Relaxed structures from a DFT study of interstitial Ni at the As core of the 90° Shockley partial in GaAs (F-43m)

They can include metastable forms and reference structures, such as a clean host or a free molecule. Learned potentials proposed many of the starting structures, and made any amorphous part.

The defect in the dipole's cell (As288Ga288Ni, charge -1, net moment 1 μB), relaxed in r2SCAN:
577
Lattice="19.6274 -19.6999 0.0151 21.968 19.6999 -0.0305 0 0 16.0337" pbc="T T T"
As 20.437 -16.822 0.011
Ga 22.724 -15.989 0.014
As 15.678 -13.529 0.013
As 22.623 -13.535 0.011
Ga 17.997 -12.707 0.016
Ga 24.903 -12.675 0.004
As 10.982 -10.264 0.022
As 17.967 -10.247 0.012
As 24.871 -10.237 0.004
Ga 20.286 -9.43 0.012
As 20.32 -6.972 0.012
As 27.182 -7 0.004
Ga 29.485 -6.222 0.019
Ga 8.596 -6.125 0.018
Ga 15.698 -6.141 0.007
Ga 22.639 -6.147 0.011
As 29.505 -3.784 0.004
As 8.505 -3.664 0.021
As 15.823 -3.684 0.004
As 22.757 -3.69 0.012
Ga 3.815 -2.87 0.012
Ga 18.184 -2.869 0.013
Ga 25.084 -2.865 0.011
As 18.524 -0.425 0.014
Ga 1.137 0.423 0.008
Ga 20.856 0.42 0.011
As 35.443 2.832 -0.012
As 21.142 2.87 0.006
As 14.353 3.003 -0.001
Ga 23.48 3.7 0.008
Ga 37.751 3.711 -0.013
Ga 16.641 3.754 0.005
As 30.603 6.102 0.01
As 16.71 6.186 0.006
As 23.585 6.159 0.003
Ga 32.945 6.939 0.004
Ga 19.005 6.996 -0.001
Ga 25.919 6.967 0.008
As 12.127 9.419 -0.008
As 19.023 9.442 -0.003
As 25.949 9.432 -0.001
Ga 14.436 10.187 0.002
Ga 21.321 10.267 -0.008
Ga 28.275 10.252 0.006
As 14.414 12.61 0.018
As 21.282 12.722 -0.017
As 28.248 12.721 -0.007
Ga 23.585 13.543 -0.015
As 23.478 15.999 -0.025
Ga 31.806 -3.074 0.114
As 3.478 -0.415 0.069
Ga 7.906 0.414 0.068
Ga 30.601 3.615 0.052
Ga 13.883 0.623 0.266
As 32.283 -0.69 0.413
Ga 11.628 0.618 1.327
As 34.515 -0.634 1.569
Ga 12.172 -6.059 1.948
As 12.233 -3.573 1.861
Ga 35.048 -2.996 1.945
As 10.965 2.938 1.906
As 16.988 -16.8 2.016
Ga 19.291 -15.977 2.017
As 19.176 -13.523 2.016
As 26.044 -13.5 1.995
Ga 14.468 -12.745 2.02
Ga 21.478 -12.704 2.014
As 14.465 -10.26 2.012
As 21.441 -10.251 2.013
As 28.299 -10.254 1.995
Ga 30.604 -9.491 2.009
Ga 9.816 -9.402 2.028
Ga 16.799 -9.43 2.019
Ga 23.743 -9.421 2.013
As 30.587 -7.071 2.02
As 16.838 -6.961 2.024
As 23.769 -6.972 2.014
As 9.826 -6.906 2.017
Ga 32.893 -6.345 2.05
Ga 26.075 -6.155 2.011
Ga 19.176 -6.149 2.019
As 5.026 -3.673 2.026
As 19.303 -3.689 2.026
As 26.171 -3.704 2.017
Ga 21.646 -2.856 2.019
Ga 28.488 -2.913 2.029
Ga 14.671 -2.817 1.986
As 28.755 -0.459 2.019
As 21.982 -0.41 2.008
Ga 17.482 0.42 2.033
Ga 24.361 0.415 1.988
Ga 39.331 0.453 1.953
As 4.239 2.876 2.004
As 17.714 2.873 2.009
As 24.643 2.867 2
Ga 34.172 3.521 2.026
Ga 27.025 3.648 2.018
Ga 20.022 3.702 2.01
Ga 6.49 3.763 1.967
Ga 13.21 3.828 1.978
As 34.112 6.047 1.999
As 27.093 6.126 2.003
As 13.269 6.244 2.005
As 20.128 6.157 2.003
Ga 29.442 6.928 2.031
Ga 8.7 7.02 1.953
Ga 15.576 6.989 2.01
Ga 22.44 6.986 2.005
As 15.581 9.421 2.016
As 22.473 9.445 1.998
As 29.463 9.422 2.008
Ga 17.87 10.249 2
Ga 24.789 10.268 2
As 17.829 12.695 1.99
As 24.762 12.731 1.993
Ga 20.114 13.528 1.986
Ga 27.079 13.563 1.999
As 20.007 15.981 1.974
Ga 22.287 16.815 1.975
As 22.008 19.278 1.97
As 32.846 -3.953 2.109
Ga 7.345 -2.8 2.065
As 15.185 -0.402 2.067
Ga 4.654 0.431 2.066
As 31.718 2.756 2.076
As 7.038 -0.344 2.206
Ga 31.049 0.363 2.212
As 11.753 -0.366 3.656
Ni 34.143 -0.404 3.709
Ga 11.176 -2.76 3.919
Ga 9.857 3.815 3.936
As 9.848 6.243 3.949
As 20.443 -16.816 4.025
Ga 22.731 -15.984 4.025
As 15.706 -13.494 4.021
As 22.623 -13.533 4.019
Ga 18.02 -12.687 4.021
Ga 24.912 -12.704 4.013
As 10.98 -10.273 4.025
As 24.871 -10.259 4.015
As 17.982 -10.235 4.019
Ga 13.298 -9.394 4.008
Ga 20.299 -9.422 4.018
Ga 27.165 -9.448 4.004
As 20.332 -6.969 4.018
As 27.167 -7.015 4.015
As 13.318 -6.903 3.987
Ga 29.465 -6.241 4.022
Ga 15.674 -6.113 4.025
Ga 22.646 -6.139 4.018
Ga 8.67 -6.015 4.027
As 22.768 -3.688 4.018
As 36.215 -3.722 3.981
As 15.767 -3.645 4.035
As 8.695 -3.504 4.032
Ga 3.788 -2.88 4.019
Ga 18.15 -2.852 4.023
Ga 25.09 -2.858 4.03
As 3.464 -0.422 4.021
As 25.411 -0.418 4.022
As 38.362 -0.419 4.003
Ga 1.145 0.43 4.001
Ga 20.851 0.421 4.025
Ga 36.134 0.496 3.962
As 28.156 2.811 4.042
As 14.286 2.878 3.964
As 21.152 2.871 4.007
As 35.495 2.893 4.029
As 7.575 3 3.994
Ga 16.584 3.69 4.006
Ga 23.493 3.697 4.006
Ga 37.787 3.761 3.994
As 16.684 6.142 4.011
As 23.597 6.161 4.002
Ga 32.94 6.927 4.001
Ga 12.139 7.032 4.006
Ga 18.985 6.966 4.005
Ga 25.932 6.979 4.002
As 19.012 9.418 3.999
As 12.131 9.455 4.009
As 25.97 9.453 3.998
Ga 14.444 10.214 4.028
Ga 21.311 10.253 4.001
Ga 28.302 10.29 4.004
As 14.424 12.638 4.047
As 21.272 12.708 3.993
As 28.305 12.778 3.996
Ga 16.686 13.527 3.991
Ga 23.573 13.532 3.993
As 23.459 15.989 3.985
Ga 18.857 16.806 3.982
As 29.469 -3.822 4.051
Ga 31.747 -3.072 4.107
As 18.498 -0.408 4.074
Ga 27.78 0.346 4.132
Ga 14.052 0.41 4.058
Ga 30.568 3.573 4.09
As 30.602 6.074 4.052
As 31.954 -0.685 4.17
Ga 8.068 0.614 4.28
Ga 10.318 0.611 5.345
As 34.777 -0.497 5.942
As 10.943 2.931 5.916
As 16.986 -16.806 6.034
Ga 19.288 -15.979 6.036
As 19.174 -13.524 6.029
As 26.047 -13.495 6.03
Ga 14.496 -12.708 6.022
Ga 21.478 -12.706 6.027
As 21.439 -10.252 6.024
As 14.477 -10.236 6.011
As 28.31 -10.247 6.005
Ga 30.61 -9.459 6.025
Ga 9.814 -9.406 6.027
Ga 16.809 -9.423 6.02
Ga 23.74 -9.42 6.017
As 16.845 -6.963 6.016
As 23.767 -6.972 6.023
As 30.601 -7.034 6.03
As 9.824 -6.911 6.028
Ga 19.179 -6.151 6.019
Ga 26.073 -6.153 6.021
Ga 12.168 -6.061 6.011
As 5.004 -3.702 6.015
As 19.301 -3.697 6.015
As 26.171 -3.712 6.035
As 12.221 -3.57 6.008
Ga 21.639 -2.865 6.016
Ga 35.086 -2.933 6.008
Ga 7.311 -2.823 6.016
Ga 28.451 -2.812 6.033
As 29.03 -0.464 6.05
As 21.95 -0.418 6.019
Ga 24.276 0.424 6.004
Ga 39.393 0.451 6.025
As 4.237 2.886 6.017
As 17.694 2.864 6.014
As 24.62 2.873 6.015
Ga 13.234 3.727 5.976
Ga 20.016 3.688 6.008
Ga 26.99 3.69 6.019
Ga 34.218 3.661 6.03
Ga 6.499 3.767 6.024
As 20.125 6.147 6.008
As 34.144 6.136 6.011
As 13.259 6.172 5.993
As 27.076 6.155 6.014
Ga 8.71 7.018 5.969
Ga 15.559 6.967 6.014
Ga 22.44 6.974 6.005
Ga 29.425 6.951 6.031
As 15.577 9.405 6.026
As 22.471 9.434 6.003
As 29.456 9.436 6.014
Ga 17.869 10.235 6
Ga 24.787 10.253 6.002
As 17.836 12.68 5.985
As 24.753 12.715 5.995
Ga 20.119 13.526 5.999
Ga 27.069 13.541 5.994
As 20.016 15.981 5.989
Ga 22.299 16.821 5.997
As 22.077 19.289 6.015
Ga 32.9 -6.269 6.068
As 32.867 -3.85 6.117
Ga 14.631 -2.788 6.061
As 6.774 -0.406 6.099
Ga 4.489 0.429 6.054
Ga 17.318 0.422 6.075
As 31.877 2.781 6.103
As 14.921 -0.337 6.202
Ga 32.401 0.353 6.312
As 10.196 -0.391 7.659
Ga 35.95 0.415 7.847
Ga 10.818 -2.785 7.919
Ga 27.697 0.355 7.868
Ga 9.872 3.782 7.934
As 20.449 -16.819 8.041
Ga 22.733 -15.984 8.038
As 15.678 -13.526 8.031
As 22.63 -13.529 8.031
Ga 17.998 -12.705 8.032
Ga 24.909 -12.667 8.023
As 10.972 -10.262 8.037
As 17.965 -10.247 8.03
As 24.88 -10.227 8.022
Ga 13.303 -9.423 8.017
Ga 20.284 -9.43 8.027
Ga 27.183 -9.423 8.01
As 20.314 -6.975 8.029
As 27.199 -6.982 8.021
As 13.346 -6.947 7.995
Ga 29.502 -6.186 8.032
Ga 8.595 -6.124 8.033
Ga 15.693 -6.144 8.023
Ga 22.63 -6.15 8.025
As 36.238 -3.806 7.988
As 8.505 -3.663 8.036
As 15.816 -3.686 8.02
As 22.736 -3.697 8.029
As 29.539 -3.744 8.027
Ga 3.821 -2.872 8.036
Ga 18.176 -2.872 8.024
Ga 25.052 -2.861 8.014
As 18.511 -0.428 8.024
As 25.343 -0.418 8.015
As 38.248 -0.435 7.982
Ga 20.836 0.422 8.011
As 28.13 2.814 8.01
As 35.446 2.836 8.016
As 7.628 2.888 8.005
As 21.138 2.869 8.018
As 14.355 3.001 8.013
Ga 23.476 3.7 8.016
Ga 37.757 3.717 8.01
Ga 16.643 3.751 8.017
As 30.589 6.076 8.03
As 9.841 6.213 7.967
As 16.712 6.184 8.018
As 23.584 6.159 8.016
Ga 32.922 6.942 8.009
Ga 12.14 6.992 7.994
Ga 19.007 6.994 8.012
Ga 25.916 6.971 8.02
As 12.133 9.42 7.999
As 19.024 9.441 8.008
As 25.947 9.435 8.013
Ga 14.433 10.21 8.03
Ga 21.324 10.262 8.008
Ga 28.275 10.251 8.019
As 21.286 12.716 8.003
As 28.248 12.72 8.007
Ga 16.694 13.461 7.996
Ga 23.589 13.538 8.004
As 23.485 15.994 7.999
Ga 18.852 16.795 7.992
As 3.504 -0.415 8.109
Ga 1.176 0.428 8.074
Ga 7.906 0.415 8.085
Ga 30.543 3.571 8.059
As 14.407 12.642 8.057
Ga 31.848 -3.029 8.177
Ga 13.887 0.62 8.279
As 32.359 -0.639 8.669
Ga 11.631 0.617 9.34
As 34.679 -0.609 9.687
As 12.231 -3.573 9.879
As 28.679 -0.455 9.948
As 10.967 2.936 9.921
As 16.987 -16.817 10.031
Ga 19.288 -15.982 10.039
As 19.17 -13.53 10.033
As 26.048 -13.499 10.012
Ga 14.458 -12.753 10.034
Ga 21.473 -12.708 10.031
As 14.458 -10.267 10.029
As 21.436 -10.255 10.029
As 28.307 -10.252 10.009
Ga 30.617 -9.5 10.017
Ga 9.811 -9.399 10.043
Ga 16.791 -9.437 10.035
Ga 23.738 -9.426 10.028
As 30.604 -7.079 10.018
As 16.829 -6.968 10.041
As 23.762 -6.977 10.027
As 9.824 -6.904 10.033
Ga 19.165 -6.156 10.035
Ga 26.068 -6.163 10.02
Ga 12.171 -6.059 9.966
As 5.031 -3.675 10.047
As 19.283 -3.696 10.043
As 26.148 -3.712 10.017
Ga 35.094 -3.022 9.986
Ga 21.619 -2.862 10.031
Ga 28.456 -2.913 10.024
Ga 14.67 -2.817 10.004
As 21.901 -0.411 10.038
Ga 24.238 0.43 10.005
Ga 39.293 0.429 10
As 4.246 2.876 10.027
As 17.714 2.87 10.023
As 24.616 2.873 10.024
Ga 34.128 3.556 10.014
Ga 20.022 3.699 10.025
Ga 26.999 3.667 10.02
Ga 6.495 3.764 9.986
Ga 13.212 3.825 9.993
As 27.079 6.139 10.025
As 34.089 6.064 10.005
As 13.27 6.241 10.019
As 20.129 6.154 10.018
Ga 29.431 6.93 10.039
Ga 8.705 7.021 9.968
Ga 15.579 6.982 10.023
Ga 22.44 6.984 10.02
As 15.585 9.414 10.028
As 22.474 9.443 10.016
As 29.459 9.423 10.023
Ga 17.876 10.237 10.018
Ga 24.79 10.267 10.017
As 17.838 12.681 10.011
As 24.765 12.729 10.012
Ga 20.12 13.523 10.007
Ga 27.082 13.561 10.016
As 20.014 15.977 9.996
Ga 22.292 16.814 9.999
As 21.987 19.274 10.007
Ga 32.894 -6.305 10.103
Ga 7.349 -2.802 10.084
As 15.185 -0.403 10.085
Ga 4.668 0.431 10.1
Ga 17.482 0.418 10.05
As 31.679 2.744 10.111
As 32.851 -3.882 10.198
As 7.049 -0.345 10.229
Ga 30.952 0.362 10.38
As 11.754 -0.365 11.673
Ga 35.692 0.4 11.823
Ga 11.177 -2.76 11.937
As 38.089 -0.429 11.931
As 20.442 -16.823 12.042
Ga 22.729 -15.988 12.042
As 15.671 -13.547 12.033
As 22.617 -13.54 12.036
Ga 17.992 -12.72 12.034
Ga 24.906 -12.715 12.029
As 10.976 -10.268 12.041
As 17.965 -10.26 12.034
As 24.861 -10.272 12.029
Ga 27.157 -9.473 12.018
Ga 13.297 -9.395 12.025
Ga 20.283 -9.44 12.033
As 20.318 -6.984 12.033
As 27.15 -7.044 12.024
As 13.316 -6.904 12.005
Ga 29.461 -6.333 12.021
Ga 22.632 -6.153 12.029
Ga 15.671 -6.115 12.043
Ga 8.672 -6.016 12.046
As 29.437 -3.923 12.008
As 36.228 -3.761 12.015
As 22.74 -3.699 12.028
Ga 3.79 -2.881 12.038
Ga 18.144 -2.854 12.046
Ga 25.056 -2.874 12.018
As 3.454 -0.424 12.043
As 25.312 -0.422 12.017
Ga 1.126 0.422 12.028
Ga 27.627 0.381 11.953
As 28.134 2.817 12.047
As 35.411 2.847 11.992
As 14.286 2.878 11.982
As 21.142 2.873 12.032
As 7.579 2.997 12.012
Ga 16.586 3.684 12.023
Ga 23.48 3.706 12.026
Ga 37.745 3.692 11.992
Ga 9.861 3.812 11.952
As 16.686 6.134 12.024
As 9.848 6.238 11.965
As 23.592 6.167 12.025
Ga 32.931 6.935 12.018
Ga 12.14 7.022 12.022
Ga 18.987 6.959 12.023
Ga 25.926 6.986 12.024
As 12.13 9.444 12.024
As 19.016 9.409 12.017
As 25.968 9.457 12.02
Ga 14.444 10.188 12.039
Ga 21.313 10.25 12.019
Ga 28.301 10.292 12.021
As 21.276 12.706 12.012
As 28.307 12.779 12.014
Ga 16.686 13.489 12.013
Ga 23.576 13.531 12.012
As 23.462 15.987 12.006
Ga 18.845 16.817 11.986
As 15.763 -3.647 12.055
As 8.698 -3.505 12.051
As 18.48 -0.408 12.105
Ga 14.054 0.41 12.077
Ga 20.824 0.424 12.065
Ga 30.56 3.597 12.112
As 30.588 6.089 12.069
As 14.427 12.61 12.063
Ga 31.658 -3.062 12.194
Ga 8.075 0.613 12.3
As 31.106 -0.658 12.664
Ga 10.323 0.611 13.367
As 28.853 -0.628 13.808
As 34.778 -0.476 13.861
As 10.945 2.932 13.934
As 16.956 -16.827 14.035
Ga 19.266 -15.997 14.041
As 19.156 -13.541 14.043
As 26.044 -13.5 14.046
Ga 14.501 -12.708 14.037
Ga 21.463 -12.721 14.041
As 21.426 -10.266 14.04
As 28.306 -10.257 14.022
As 14.48 -10.237 14.025
Ga 30.61 -9.48 14.045
Ga 9.816 -9.407 14.048
Ga 16.809 -9.425 14.036
Ga 23.727 -9.44 14.032
As 30.596 -7.057 14.049
As 16.847 -6.965 14.032
As 23.747 -6.992 14.035
As 9.826 -6.911 14.048
Ga 19.181 -6.152 14.037
Ga 26.053 -6.199 14.031
Ga 12.169 -6.061 14.029
As 26.107 -3.755 14.03
As 5.005 -3.703 14.032
As 19.304 -3.697 14.036
As 12.222 -3.57 14.027
Ga 28.41 -3.031 13.997
Ga 21.642 -2.864 14.039
Ga 35.067 -2.941 14.005
Ga 7.313 -2.824 14.034
As 21.958 -0.416 14.049
Ga 24.282 0.434 14.039
Ga 39.223 0.412 13.973
As 4.238 2.883 14.032
As 17.692 2.865 14.037
As 24.614 2.88 14.036
Ga 13.235 3.727 13.995
Ga 20.013 3.689 14.034
Ga 26.981 3.687 14.028
Ga 34.223 3.679 14.036
Ga 6.5 3.764 14.04
As 20.123 6.148 14.031
As 34.15 6.146 14.019
As 13.257 6.171 14.013
As 27.076 6.153 14.033
Ga 8.708 7.01 13.986
Ga 15.561 6.953 14.028
Ga 22.437 6.976 14.028
As 15.582 9.387 14.036
As 22.47 9.435 14.024
As 29.455 9.444 14.032
Ga 17.872 10.222 14.017
Ga 24.786 10.255 14.023
As 17.841 12.666 14.005
As 24.754 12.715 14.015
Ga 20.115 13.532 14.011
Ga 27.07 13.54 14.012
As 20.004 15.992 13.999
Ga 22.286 16.826 14.006
As 21.968 19.285 13.995
Ga 32.899 -6.305 14.069
As 32.86 -3.882 14.116
Ga 14.631 -2.788 14.082
As 6.777 -0.407 14.115
Ga 4.491 0.427 14.066
Ga 17.312 0.423 14.106
As 31.899 2.815 14.112
Ga 29.422 6.965 14.051
As 14.917 -0.336 14.225
Ga 32.514 0.412 14.296
As 10.196 -0.392 15.679
Ga 10.819 -2.786 15.938
Ga 35.865 0.393 15.864
Ga 13.31 -9.42 16.035
Ga 27.173 -9.438 16.027
As 13.35 -6.944 16.012
As 36.22 -3.799 15.992
As 25.481 -0.422 15.976
As 38.183 -0.436 16.017
Ga 27.878 0.403 15.975
As 28.189 2.848 16.007
As 7.628 2.887 16.023
Ga 9.871 3.781 15.952
As 9.839 6.211 15.986
Ga 12.136 6.992 16.015
Ga 16.688 13.465 15.999
Ga 18.834 16.797 16.006
